Relaxed structures from a DFT study of these cases:
- HfCl4 adsorbed on a full inhibitor layer of benzenethiol (bound by PhSH + NH2* → C6H5S* + NH3; 3.4 per nm²) on amorphous Si3N4 with 4.3 NH2 and 4.3 NH per nm²
- the reaction N-H* + HfCl4 → N-HfCl3* + HCl at a full inhibitor layer of benzenethiol (bound by PhSH + NH2* → C6H5S* + NH3; 3.4 per nm²) on amorphous Si3N4 with 4.3 NH2 and 4.3 NH per nm²
- the reaction [C6H5S]* + HfCl4 → Cl* + [C6H5S]HfCl3 at a full inhibitor layer of benzenethiol (bound by PhSH + NH2* → C6H5S* + NH3; 3.4 per nm²) on amorphous Si3N4 with 4.3 NH2 and 4.3 NH per nm²
- HfCl4 adsorbed on a full inhibitor layer of benzenethiol (bound by PhSH + NH2* → C6H5S* + NH3; 3.4 per nm²), less one molecule per cell, on amorphous Si3N4 with 4.3 NH2 and 4.3 NH per nm²
- the reaction N-H* + HfCl4 → N-HfCl3* + HCl at a full inhibitor layer of benzenethiol (bound by PhSH + NH2* → C6H5S* + NH3; 3.4 per nm²), less one molecule per cell, on amorphous Si3N4 with 4.3 NH2 and 4.3 NH per nm²
- the reaction [C6H5S]* + HfCl4 → Cl* + [C6H5S]HfCl3 at a full inhibitor layer of benzenethiol (bound by PhSH + NH2* → C6H5S* + NH3; 3.4 per nm²), less one molecule per cell, on amorphous Si3N4 with 4.3 NH2 and 4.3 NH per nm²

They can include metastable forms and reference structures, such as a clean host or a free molecule. Learned potentials proposed many of the starting structures, and made any amorphous part.

A slab (C18H37N43S3Si31), relaxed in r2SCAN+rVV10 with the first 39 atoms held:
132
Lattice="10.7284 0 0 0.5929 10.8538 0 0 0 25" pbc="T T F"
H 2.188 4.547 6
H 5.754 2.33 6.18
H 10.494 4.261 6.169
H 3.997 7.335 6.398
H 6.981 8.052 6.418
H 3.483 2.948 6.589
H 6.258 10.457 6.727
H 5.228 4.859 6.786
Si 1.007 4.577 6.898
H 1.956 8.568 7.009
H 10.335 1.802 7.179
N 3.734 6.919 7.282
Si 5.192 1.868 7.478
N 3.711 2.662 7.536
N 8.811 6.255 7.483
H 2.967 10.382 7.474
N 5.474 0.144 7.553
H 8.732 0.884 7.606
H 11.187 8.916 7.608
N 0.959 6.191 7.706
Si 7.428 7.49 7.714
N 8.138 0.096 7.828
Si 4.791 5.75 7.882
Si 2.231 7.385 7.867
N 10.335 8.554 8.019
N 1.193 3.546 8.275
Si 10.277 6.88 8.401
N 3.258 10.443 8.433
Si 10.619 2.415 8.501
N 6.178 6.616 8.522
Si 6.697 0.455 8.707
N 6.376 2.136 8.839
Si 2.889 3.427 8.774
Si 9.291 9.658 8.783
Si 8.696 4.95 8.914
N 7.897 8.588 8.904
N 9.094 3.269 8.985
N 3.942 4.813 9.137
N 2.371 7.853 9.543
N 0.543 1.136 9.542
Si 2.26 0.8 9.611
Si 3.481 9.261 9.632
Si 7.491 3.032 9.844
N 9.798 5.959 9.778
N 7.272 4.742 9.891
N 3.067 2.275 10.012
N 4.981 8.645 10.027
Si 6.641 8.921 10.038
Si 6.425 6.201 10.215
N 7.104 10.533 10.341
N 9.643 10.537 10.307
Si 3.929 5.087 10.828
N 3.413 10.561 10.8
Si 10.523 0.287 10.887
Si 1.971 7.067 11.104
N 7.039 7.591 11.092
N 5.01 6.285 11.231
N 2.313 5.34 11.308
Si 10.047 5.763 11.437
N 7.754 2.479 11.483
Si 8.429 10.344 11.505
Si 3.633 2.451 11.645
Si 4.704 7.938 11.629
N 0.963 9.709 11.614
N 4.631 3.798 11.667
N 11.106 7.083 11.7
N 10.535 4.13 11.801
N 3.038 7.992 12.141
N 4.734 1.252 12.181
N 10.479 1.391 12.229
Si 4.369 10.696 12.241
Si 9.433 2.792 12.3
N 8.966 8.868 12.344
Si 1.441 4.243 12.386
Si 10.645 8.583 12.409
Si 6.43 1.743 12.529
N 8.746 6.04 12.509
Si 7.93 7.515 12.527
N 2.209 2.698 12.626
H 4.864 4.112 12.607
N 5.278 9.274 12.609
Si 2.137 9.358 12.835
N 7.372 0.377 12.899
H 8.572 5.33 13.21
Si 1.244 1.36 13.256
N 2.95 10.816 13.308
H 5.442 9.166 13.606
H 7.827 10.654 13.718
N 9.11 3.229 13.913
N 0.873 8.764 13.865
S 1.123 5.166 14.328
S 6.059 2.886 14.374
H 8.234 3.076 14.393
H 9.735 3.87 14.387
S 6.834 7.49 14.392
H 0.996 7.961 14.471
H 3.347 6.94 14.809
N 0.75 1.503 14.885
H 3.711 1.324 15.02
H 10.546 1.873 15.029
C 2.574 5.007 15.349
H 0.893 0.66 15.422
C 5.815 1.457 15.414
H 9.245 8.773 15.387
C 4.55 0.889 15.543
C 3.458 6.08 15.462
C 8.121 6.942 15.496
H 7.214 5.02 15.797
C 9.176 7.789 15.835
H 7.882 1.355 16.003
H 2.042 3.055 16.05
C 6.897 0.914 16.111
C 8.036 5.672 16.067
C 2.729 3.885 16.163
C 4.967 10.619 16.344
C 4.473 6.037 16.411
H 3.982 10.171 16.419
H 5.152 6.877 16.503
C 10.148 7.354 16.728
C 7.302 10.656 16.924
C 9.007 5.253 16.969
H 10.978 8.009 16.972
C 6.043 10.075 17.036
C 3.758 3.848 17.096
C 4.624 4.926 17.233
C 10.068 6.089 17.298
H 8.938 4.262 17.405
H 8.144 10.236 17.462
H 3.88 2.97 17.721
H 5.906 9.2 17.659
H 5.418 4.902 17.971
H 10.835 5.752 17.985

A slab (C18Cl4H37HfN43S3Si31), relaxed in r2SCAN+rVV10 with the first 39 atoms held:
137
Lattice="10.7284 0 0 0.5929 10.8538 0 0 0 27.5" pbc="T T F"
H 2.188 4.547 6
H 5.754 2.33 6.18
H 10.494 4.261 6.169
H 3.997 7.335 6.398
H 6.981 8.052 6.417
H 3.483 2.948 6.589
H 6.258 10.457 6.727
H 5.228 4.859 6.786
Si 1.007 4.577 6.898
H 1.956 8.568 7.009
H 10.335 1.802 7.178
N 3.734 6.919 7.282
Si 5.192 1.868 7.478
N 3.711 2.662 7.536
N 8.811 6.255 7.483
H 2.967 10.382 7.474
N 5.474 0.144 7.553
H 8.732 0.884 7.605
H 11.187 8.916 7.608
N 0.959 6.191 7.706
Si 7.428 7.49 7.714
N 8.138 0.096 7.828
Si 4.791 5.75 7.882
Si 2.231 7.385 7.867
N 10.335 8.554 8.019
N 1.193 3.546 8.275
Si 10.277 6.88 8.401
N 3.258 10.443 8.433
Si 10.619 2.415 8.501
N 6.178 6.616 8.522
Si 6.697 0.455 8.707
N 6.376 2.136 8.839
Si 2.889 3.427 8.774
Si 9.291 9.658 8.783
Si 8.696 4.95 8.914
N 7.897 8.588 8.904
N 9.094 3.269 8.985
N 3.942 4.813 9.137
N 2.371 7.853 9.543
N 0.533 1.123 9.54
Si 2.253 0.797 9.606
Si 3.489 9.256 9.623
Si 7.498 3.035 9.841
N 9.805 5.967 9.794
N 7.274 4.746 9.888
N 3.048 2.276 10.016
N 4.986 8.645 10.025
Si 6.645 8.92 10.04
Si 6.424 6.205 10.217
N 7.105 10.533 10.34
N 9.643 10.499 10.32
Si 3.912 5.101 10.822
N 3.406 10.552 10.784
Si 10.518 0.264 10.883
Si 1.96 7.072 11.113
N 7.034 7.598 11.105
N 5.003 6.289 11.217
N 2.288 5.345 11.289
N 7.784 2.493 11.466
Si 10.032 5.771 11.465
Si 8.413 10.337 11.524
Si 3.63 2.46 11.641
Si 4.717 7.937 11.634
N 4.604 3.817 11.667
N 0.954 9.703 11.667
N 10.531 4.143 11.846
N 11.107 7.082 11.784
N 3.041 7.987 12.14
N 4.745 1.269 12.152
N 10.486 1.368 12.223
Si 4.397 10.709 12.198
Si 9.45 2.78 12.313
Si 1.448 4.26 12.415
N 8.951 8.86 12.385
Si 6.441 1.782 12.525
N 8.728 6.041 12.536
Si 10.628 8.596 12.461
N 2.203 2.704 12.638
H 4.833 4.133 12.608
Si 7.893 7.511 12.572
N 5.275 9.287 12.601
Si 2.19 9.359 12.827
N 7.346 0.393 12.88
Si 1.256 1.339 13.201
H 8.431 5.293 13.15
N 2.976 10.842 13.251
H 5.333 9.165 13.611
H 7.992 10.782 13.778
N 9.235 3.09 13.975
N 0.92 8.776 13.953
S 6.116 3.091 14.221
S 1.29 5.258 14.344
S 6.65 7.467 14.337
H 9.543 3.968 14.372
H 1.155 7.867 14.369
H 8.484 2.689 14.517
H 4.801 0.492 14.867
N 0.708 1.283 14.864
H 10.581 1.837 14.972
H 3.062 2.81 14.993
H 9.454 6.518 14.991
H 1.391 1.675 15.513
Cl 9.366 10.439 15.533
C 6.219 1.953 15.589
C 5.481 0.771 15.664
C 2.361 4.732 15.676
C 7.399 6.536 15.65
C 3.001 3.503 15.822
C 8.751 6.23 15.762
Cl 3.2 9.186 15.932
Hf 0.917 10.028 16.06
H 7.589 3.262 16.595
H 5.459 6.417 16.586
H 1.935 6.624 16.609
C 7.026 2.34 16.656
C 2.403 5.656 16.723
C 6.516 6.193 16.681
C 6.17 10.83 16.8
C 9.218 5.578 16.899
H 5.599 9.912 16.852
C 3.588 3.178 17.043
H 10.275 5.348 16.978
H 4.041 2.205 17.168
Cl 10.989 8.277 17.488
Cl 0.668 0.707 17.838
C 7.089 1.556 17.8
C 7.003 5.582 17.826
C 6.372 0.369 17.871
C 3.009 5.329 17.926
C 8.355 5.272 17.942
C 3.583 4.077 18.1
H 7.723 1.865 18.622
H 6.313 5.331 18.622
H 3.01 6.061 18.726
H 8.733 4.793 18.836
H 7.032 10.596 18.751
H 4.027 3.797 19.048

A slab (C18Cl4H37HfN43S3Si31), relaxed in r2SCAN+rVV10 with the first 39 atoms held:
137
Lattice="10.7284 0 0 0.5929 10.8538 0 0 0 27.5" pbc="T T F"
H 2.188 4.547 6
H 5.754 2.33 6.18
H 10.494 4.261 6.169
H 3.997 7.335 6.398
H 6.981 8.052 6.417
H 3.483 2.948 6.589
H 6.258 10.457 6.727
H 5.228 4.859 6.786
Si 1.007 4.577 6.898
H 1.956 8.568 7.009
H 10.335 1.802 7.178
N 3.734 6.919 7.282
Si 5.192 1.868 7.478
N 3.711 2.662 7.536
N 8.811 6.255 7.483
H 2.967 10.382 7.474
N 5.474 0.144 7.553
H 8.732 0.884 7.605
H 11.187 8.916 7.608
N 0.959 6.191 7.706
Si 7.428 7.49 7.714
N 8.138 0.096 7.828
Si 4.791 5.75 7.882
Si 2.231 7.385 7.867
N 10.335 8.554 8.019
N 1.193 3.546 8.275
Si 10.277 6.88 8.401
N 3.258 10.443 8.433
Si 10.619 2.415 8.501
N 6.178 6.616 8.522
Si 6.697 0.455 8.707
N 6.376 2.136 8.839
Si 2.889 3.427 8.774
Si 9.291 9.658 8.783
Si 8.696 4.95 8.914
N 7.897 8.588 8.904
N 9.094 3.269 8.985
N 3.942 4.813 9.137
N 2.371 7.853 9.543
N 0.539 1.126 9.522
Si 2.254 0.797 9.611
Si 3.482 9.256 9.634
Si 7.49 3.032 9.844
N 9.793 5.977 9.79
N 7.275 4.744 9.888
N 3.061 2.271 10.015
N 4.988 8.657 10.02
Si 6.647 8.926 10.036
Si 6.431 6.202 10.216
N 7.098 10.538 10.345
N 9.626 10.528 10.306
Si 3.926 5.084 10.826
N 3.382 10.555 10.825
Si 10.5 0.296 10.858
Si 1.972 7.048 11.089
N 7.018 7.607 11.113
N 5.014 6.275 11.212
N 2.303 5.331 11.294
N 7.755 2.481 11.473
Si 10.037 5.782 11.454
Si 8.415 10.352 11.521
Si 4.747 7.928 11.619
N 0.948 9.72 11.592
Si 3.622 2.45 11.651
N 4.612 3.8 11.683
N 0.39 7.094 11.743
N 10.535 4.15 11.797
N 3.061 7.97 12.085
N 4.73 1.257 12.181
N 10.453 1.405 12.178
Si 4.391 10.7 12.243
Si 9.421 2.814 12.285
Si 1.434 4.252 12.397
Si 10.64 8.609 12.415
N 8.962 8.87 12.363
N 8.741 6.049 12.533
Si 6.437 1.77 12.558
N 2.184 2.694 12.622
H 4.844 4.126 12.619
Si 7.911 7.514 12.567
N 5.265 9.276 12.619
Si 2.197 9.337 12.703
N 7.369 0.389 12.908
Si 1.184 1.375 13.218
H 8.562 5.319 13.22
N 2.924 10.799 13.331
H 5.256 9.114 13.626
H 7.877 10.702 13.76
N 9.133 3.282 13.883
N 0.965 8.789 13.866
S 6.087 2.982 14.322
S 1.126 5.216 14.33
S 6.687 7.511 14.329
H 1.149 7.893 14.321
H 9.827 3.838 14.374
H 8.433 2.892 14.49
N 0.701 1.238 14.825
H 4.705 0.464 14.965
H 3.053 2.966 15.021
H 10.678 1.804 15.204
H 9.488 7.155 15.28
Cl 3.582 8.568 15.491
C 6.337 1.731 15.575
C 7.446 6.55 15.608
Hf 1.863 10.293 15.602
C 5.533 0.593 15.654
C 2.249 4.857 15.664
C 3.013 3.704 15.81
C 8.806 6.592 15.904
H 5.502 5.834 16.206
C 6.56 5.862 16.441
C 7.347 1.932 16.518
H 7.949 2.832 16.492
H 1.627 6.705 16.577
C 6.362 10.499 16.644
C 2.202 5.796 16.699
H 5.731 9.621 16.695
Cl 10.738 9.522 16.819
C 3.699 3.488 17.001
C 9.278 5.939 17.036
H 4.277 2.581 17.118
H 10.335 5.967 17.268
Cl 2.378 0.362 17.511
C 7.565 0.988 17.513
C 7.044 5.235 17.58
C 7.381 10.692 17.569
H 0.985 2.037 17.711
Cl 10.744 2.911 17.753
C 8.4 5.273 17.882
C 2.878 5.564 17.885
C 3.618 4.399 18.046
H 8.361 1.151 18.228
H 6.353 4.708 18.225
H 7.565 9.947 18.333
H 2.819 6.296 18.682
H 8.773 4.785 18.774
H 4.125 4.199 18.982

A slab (C18Cl3H36HfN43S3Si31), relaxed in r2SCAN+rVV10 with the first 39 atoms held:
135
Lattice="10.7284 0 0 0.5929 10.8538 0 0 0 27.5" pbc="T T F"
H 2.188 4.547 6
H 5.754 2.33 6.18
H 10.494 4.261 6.169
H 3.997 7.335 6.398
H 6.981 8.052 6.417
H 3.483 2.948 6.589
H 6.258 10.457 6.727
H 5.228 4.859 6.786
Si 1.007 4.577 6.898
H 1.956 8.568 7.009
H 10.335 1.802 7.178
N 3.734 6.919 7.282
Si 5.192 1.868 7.478
N 3.711 2.662 7.536
N 8.811 6.255 7.483
H 2.967 10.382 7.474
N 5.474 0.144 7.553
H 8.732 0.884 7.605
H 11.187 8.916 7.608
N 0.959 6.191 7.706
Si 7.428 7.49 7.714
N 8.138 0.096 7.828
Si 4.791 5.75 7.882
Si 2.231 7.385 7.867
N 10.335 8.554 8.019
N 1.193 3.546 8.275
Si 10.277 6.88 8.401
N 3.258 10.443 8.433
Si 10.619 2.415 8.501
N 6.178 6.616 8.522
Si 6.697 0.455 8.707
N 6.376 2.136 8.839
Si 2.889 3.427 8.774
Si 9.291 9.658 8.783
Si 8.696 4.95 8.914
N 7.897 8.588 8.904
N 9.094 3.269 8.985
N 3.942 4.813 9.137
N 2.371 7.853 9.543
N 0.54 1.127 9.522
Si 2.255 0.797 9.612
Si 3.481 9.257 9.636
Si 7.487 3.033 9.844
N 9.793 5.977 9.787
N 7.275 4.744 9.888
N 3.061 2.271 10.015
N 4.987 8.658 10.023
Si 6.646 8.926 10.036
Si 6.431 6.203 10.217
N 7.098 10.538 10.344
N 9.627 10.531 10.303
Si 3.927 5.083 10.827
N 3.384 10.556 10.826
Si 10.5 0.3 10.859
Si 1.973 7.049 11.09
N 7.018 7.608 11.113
N 5.014 6.275 11.216
N 2.305 5.331 11.294
N 7.746 2.484 11.475
Si 10.041 5.782 11.45
Si 8.418 10.349 11.516
Si 4.744 7.929 11.622
N 0.951 9.725 11.595
Si 3.621 2.448 11.652
N 4.611 3.798 11.687
N 0.391 7.094 11.74
N 10.539 4.149 11.788
N 3.059 7.972 12.088
N 4.729 1.253 12.18
N 10.447 1.413 12.174
Si 4.388 10.697 12.248
Si 9.414 2.819 12.282
Si 1.435 4.247 12.392
Si 10.642 8.61 12.412
N 8.965 8.869 12.354
N 8.738 6.049 12.522
Si 6.433 1.756 12.554
N 2.183 2.689 12.624
H 4.845 4.127 12.621
Si 7.912 7.517 12.566
N 5.263 9.271 12.63
Si 2.193 9.338 12.716
N 7.367 0.38 12.904
Si 1.177 1.37 13.217
H 8.573 5.328 13.219
N 2.925 10.803 13.334
H 5.221 9.103 13.636
H 7.889 10.698 13.76
N 9.119 3.264 13.887
N 0.955 8.788 13.863
S 6.074 2.937 14.347
S 1.123 5.21 14.323
H 1.138 7.9 14.332
H 8.234 3.155 14.361
H 9.762 3.893 14.357
S 6.733 7.54 14.361
N 0.662 1.235 14.813
H 4.59 0.508 15.064
H 10.576 1.764 15.111
H 2.996 2.93 15.073
H 9.533 7.076 15.248
Cl 3.57 8.578 15.475
C 6.335 1.662 15.577
C 7.487 6.485 15.571
Hf 1.853 10.312 15.632
C 5.462 0.583 15.706
C 2.236 4.855 15.67
C 2.978 3.691 15.841
C 8.853 6.477 15.841
H 5.542 5.766 16.165
H 8.079 2.641 16.375
C 6.606 5.754 16.374
C 7.414 1.792 16.452
H 1.649 6.735 16.543
C 2.212 5.82 16.681
C 6.283 10.478 16.687
Cl 10.737 9.442 16.805
H 5.597 9.646 16.779
C 9.339 5.721 16.901
C 3.674 3.496 17.031
H 10.402 5.715 17.11
H 4.232 2.578 17.168
C 7.622 0.84 17.44
C 7.103 5.023 17.443
Cl 2.312 0.369 17.532
C 7.363 10.602 17.551
C 8.468 5.001 17.708
C 2.903 5.612 17.864
C 3.63 4.442 18.046
H 8.466 0.944 18.111
H 6.415 4.457 18.059
H 7.54 9.849 18.308
H 8.852 4.426 18.542
H 2.87 6.373 18.635
H 4.152 4.265 18.978

A slab (C18Cl4H37HfN43S3Si31), relaxed in r2SCAN+rVV10 with the first 39 atoms held:
137
Lattice="10.7284 0 0 0.5929 10.8538 0 0 0 27.5" pbc="T T F"
H 2.188 4.547 6
H 5.754 2.33 6.18
H 10.494 4.261 6.169
H 3.997 7.335 6.398
H 6.981 8.052 6.417
H 3.483 2.948 6.589
H 6.258 10.457 6.727
H 5.228 4.859 6.786
Si 1.007 4.577 6.898
H 1.956 8.568 7.009
H 10.335 1.802 7.178
N 3.734 6.919 7.282
Si 5.192 1.868 7.478
N 3.711 2.662 7.536
N 8.811 6.255 7.483
H 2.967 10.382 7.474
N 5.474 0.144 7.553
H 8.732 0.884 7.605
H 11.187 8.916 7.608
N 0.959 6.191 7.706
Si 7.428 7.49 7.714
N 8.138 0.096 7.828
Si 4.791 5.75 7.882
Si 2.231 7.385 7.867
N 10.335 8.554 8.019
N 1.193 3.546 8.275
Si 10.277 6.88 8.401
N 3.258 10.443 8.433
Si 10.619 2.415 8.501
N 6.178 6.616 8.522
Si 6.697 0.455 8.707
N 6.376 2.136 8.839
Si 2.889 3.427 8.774
Si 9.291 9.658 8.783
Si 8.696 4.95 8.914
N 7.897 8.588 8.904
N 9.094 3.269 8.985
N 3.942 4.813 9.137
N 2.371 7.853 9.543
N 0.546 1.139 9.548
Si 2.267 0.803 9.611
Si 3.487 9.259 9.628
Si 7.498 3.03 9.837
N 9.789 5.965 9.785
N 7.27 4.738 9.886
N 3.065 2.283 10.022
N 4.985 8.64 10.025
Si 6.646 8.914 10.043
Si 6.422 6.196 10.215
N 7.105 10.53 10.341
N 9.647 10.538 10.31
Si 3.919 5.096 10.827
N 3.426 10.562 10.791
Si 10.538 0.265 10.885
Si 1.96 7.08 11.106
N 7.055 7.576 11.086
N 5.003 6.293 11.226
N 2.294 5.346 11.294
Si 10.026 5.77 11.444
N 7.785 2.47 11.463
Si 8.426 10.354 11.507
Si 4.693 7.94 11.63
N 0.98 9.681 11.585
Si 3.64 2.466 11.654
N 4.625 3.817 11.681
N 11.097 7.082 11.715
N 10.503 4.126 11.809
N 3.034 7.995 12.146
N 4.746 1.267 12.181
Si 4.392 10.704 12.22
N 10.515 1.352 12.254
Si 9.46 2.757 12.293
N 8.953 8.879 12.35
Si 1.415 4.266 12.367
Si 10.634 8.592 12.409
Si 6.453 1.774 12.539
N 8.719 6.035 12.524
Si 7.909 7.525 12.543
N 2.201 2.73 12.632
H 4.847 4.139 12.621
N 5.288 9.278 12.593
Si 2.143 9.367 12.835
N 7.386 0.395 12.903
Si 1.3 1.372 13.242
N 2.969 10.83 13.287
H 8.831 5.578 13.419
H 5.474 9.169 13.587
H 7.805 10.663 13.71
N 0.849 8.843 13.855
N 9.246 2.963 13.987
Cl 1.271 5.206 14.218
S 6.158 2.965 14.333
H 8.815 3.809 14.333
H 8.726 2.195 14.398
S 6.785 7.474 14.392
H 0.935 8.175 14.608
H 4.497 0.609 14.849
N 0.795 1.504 14.945
H 0.124 2.287 14.981
H 0.208 0.668 15.061
H 9.171 8.843 15.347
C 5.35 0.576 15.516
C 6.288 1.611 15.493
C 8.092 6.986 15.501
C 9.137 7.86 15.804
H 7.181 5.085 15.914
S 3.159 3.121 16.037
C 8.022 5.738 16.119
H 3.24 5.92 16.253
C 7.339 1.601 16.411
H 8.05 2.419 16.434
H 5.35 9.585 16.422
C 6.085 10.38 16.415
Cl 2.54 9.916 16.612
C 10.128 7.466 16.696
H 10.938 8.149 16.929
C 9.013 5.36 17.017
C 3.974 5.54 16.953
Hf 1.859 1.393 17.088
C 4.143 4.158 17.091
C 7.462 0.557 17.323
C 10.073 6.213 17.297
C 7.142 10.365 17.318
H 8.953 4.396 17.505
H 4.58 7.481 17.618
C 4.738 6.413 17.717
Cl 10.541 2.17 17.933
H 8.278 0.571 18.035
C 5.103 3.664 17.974
H 10.848 5.906 17.989
H 7.245 9.547 18.021
H 5.24 2.597 18.081
C 5.681 5.921 18.611
C 5.863 4.547 18.731
Cl 3.022 1.264 19.111
H 6.274 6.601 19.21
H 6.599 4.154 19.422

A slab (C12ClH32N43S2Si31), relaxed in r2SCAN+rVV10 with the first 39 atoms held:
121
Lattice="10.7284 0 0 0.5929 10.8538 0 0 0 27.5" pbc="T T F"
H 2.188 4.547 6
H 5.754 2.33 6.18
H 10.494 4.261 6.169
H 3.997 7.335 6.398
H 6.981 8.052 6.417
H 3.483 2.948 6.589
H 6.258 10.457 6.727
H 5.228 4.859 6.786
Si 1.007 4.577 6.898
H 1.956 8.568 7.009
H 10.335 1.802 7.178
N 3.734 6.919 7.282
Si 5.192 1.868 7.478
N 3.711 2.662 7.536
N 8.811 6.255 7.483
H 2.967 10.382 7.474
N 5.474 0.144 7.553
H 8.732 0.884 7.605
H 11.187 8.916 7.608
N 0.959 6.191 7.706
Si 7.428 7.49 7.714
N 8.138 0.096 7.828
Si 4.791 5.75 7.882
Si 2.231 7.385 7.867
N 10.335 8.554 8.019
N 1.193 3.546 8.275
Si 10.277 6.88 8.401
N 3.258 10.443 8.433
Si 10.619 2.415 8.501
N 6.178 6.616 8.522
Si 6.697 0.455 8.707
N 6.376 2.136 8.839
Si 2.889 3.427 8.774
Si 9.291 9.658 8.783
Si 8.696 4.95 8.914
N 7.897 8.588 8.904
N 9.094 3.269 8.985
N 3.942 4.813 9.137
N 2.371 7.853 9.543
N 0.546 1.141 9.549
Si 2.265 0.8 9.611
Si 3.486 9.263 9.634
Si 7.494 3.03 9.842
N 9.788 5.966 9.789
N 7.272 4.74 9.889
N 3.079 2.27 10.001
N 4.986 8.643 10.034
Si 6.648 8.915 10.044
Si 6.421 6.196 10.217
N 7.103 10.531 10.341
N 9.646 10.543 10.308
Si 3.922 5.094 10.825
N 3.42 10.565 10.8
Si 10.533 0.279 10.892
Si 1.962 7.072 11.104
N 7.059 7.576 11.088
N 5.005 6.291 11.232
N 2.295 5.341 11.287
Si 10.029 5.771 11.448
N 7.772 2.473 11.472
Si 8.428 10.362 11.505
Si 3.642 2.454 11.631
N 4.63 3.804 11.65
Si 4.689 7.94 11.633
N 0.969 9.691 11.597
N 11.102 7.076 11.724
N 10.511 4.14 11.838
N 3.03 7.99 12.143
N 4.74 1.262 12.197
Si 4.374 10.702 12.247
N 10.5 1.363 12.251
Si 9.46 2.761 12.308
Si 1.437 4.245 12.36
Si 10.638 8.59 12.409
N 8.958 8.886 12.351
Si 6.443 1.767 12.536
N 8.721 6.04 12.535
Si 7.916 7.534 12.541
N 2.201 2.705 12.582
H 4.884 4.098 12.59
N 5.279 9.271 12.615
Si 2.137 9.36 12.833
N 7.374 0.391 12.908
Si 1.285 1.377 13.276
N 2.953 10.809 13.306
H 8.885 5.616 13.438
H 5.377 9.151 13.62
H 7.758 10.63 13.686
N 0.863 8.789 13.863
N 9.222 2.996 13.991
S 6.131 2.979 14.325
H 8.734 3.824 14.301
Cl 1.444 5.118 14.263
H 8.739 2.212 14.415
S 6.827 7.532 14.423
H 0.985 8.018 14.507
N 0.943 1.632 14.925
H 0.21 2.306 15.114
H 3.515 2.057 15.191
H 0.792 0.779 15.446
C 5.62 1.64 15.391
H 9.25 8.817 15.373
C 8.134 6.982 15.501
C 4.269 1.423 15.643
H 7.635 1.004 15.82
H 7.23 5.062 15.833
C 9.197 7.829 15.815
C 6.581 0.823 15.996
C 8.066 5.71 16.071
C 3.884 0.38 16.478
H 2.829 0.218 16.658
C 10.194 7.392 16.679
C 6.78 10.632 16.821
C 9.067 5.285 16.938
H 11.023 8.052 16.911
C 5.428 10.405 17.059
C 10.135 6.121 17.24
H 7.529 9.992 17.274
H 9.01 4.293 17.372
H 5.122 9.586 17.699
H 10.92 5.783 17.905

A molecule (C6Cl3H5HfS), relaxed in r2SCAN+rVV10:
16
C6Cl3H5HfS
S -0.385 -1.078 -2.274
C 0.276 -0.112 -0.915
C -0.179 1.194 -0.686
C 0.362 1.947 0.346
C 1.362 1.414 1.151
C 1.826 0.123 0.921
C 1.29 -0.64 -0.104
H -0.952 1.606 -1.321
H -0.001 2.952 0.52
H 1.781 2.005 1.956
H 2.605 -0.295 1.546
H 1.644 -1.647 -0.285
Hf -1.949 -1.644 -0.559
Cl -3.342 0.099 0.09
Cl -3.293 -3.162 -1.651
Cl -1.045 -2.765 1.264
